Tetragonal SrPt3C from first principles

This crystal was built from CaPt3B (P4mm; itself a constructed crystal) by replacing Ca by Sr, then replacing B by C.

Structure relaxed by r2SCAN in our DFT code. Relaxed separately: the hybrid HSE06 (our DFT code), PBEsol (our DFT code) and the machine-learned potential PET-OMAD-S.

Computing times, on virtual CPUs of a shared AMD EPYC server
Method | k-points | One run
r2SCAN (our DFT code) | 10×10×8 | 69 s on 1 CPU
r2SCAN (VASP) | 10×10×8 | not given
PBEsol (our DFT code) | 10×10×8 | 33 s on 1 CPU
revTPSS (VASP) | 10×10×8 | not given
HSE06 (our DFT code) | 10×10×8 | 46 s on 8 CPUs
PET-OMAD-S | n/a | under 1 s on 1 CPU
One run is the wall time to compute the 5-atom cell from scratch, at fixed geometry with those k-points, plus any analysis of its bands, orbitals and charges, which differs between methods.

The formation energy's elemental references include diamond-cubic C. HSE06 tends to make a metal's bands too wide and its moments too large, so a GGA is often nearer to measurement. The density of states is a broadened average over interpolated bands, and can be 20% or more from the value at the Fermi level itself.

The crystal is tetragonal (P4mm). Its primitive cell in JSON:
{"lattice_angstrom": [[4.023, 0.0, 0.0], [0.0, 4.023, 0.0], [0.0, 0.0, 5.0275]], "species": ["C", "Sr", "Pt", "Pt", "Pt"], "fractional": [[0.5, 0.5, 0.6888], [0.0, 0.0, 0.0121], [0.5, 0.5, 0.0912], [0.5, 0.0, 0.5219], [0.0, 0.5, 0.5219]]}

Formation energy (eV/atom): r2SCAN gives −0.279, HSE06 gives −0.272, PBEsol gives −0.209, PET-OMAD-S gives −0.202
Volume per atom (Å³): r2SCAN gives 16.27, HSE06 gives 16.17, PBEsol gives 15.84, PET-OMAD-S gives 15.84
Bulk modulus (GPa): PBEsol gives 168, PET-OMAD-S gives 166
Density of states within 0.4 eV of E_F (states/eV per atom): r2SCAN gives 0.20, HSE06 gives 0.12, PBEsol gives 0.21
Shear modulus (GPa): PBEsol gives 57, PET-OMAD-S gives 60
Debye temperature from elasticity (K): PBEsol gives 265, PET-OMAD-S gives 273

It has no band gap in r2SCAN. It has none in HSE06 either.

At 0 K, PBEsol finds no imaginary vibration at the zone centre.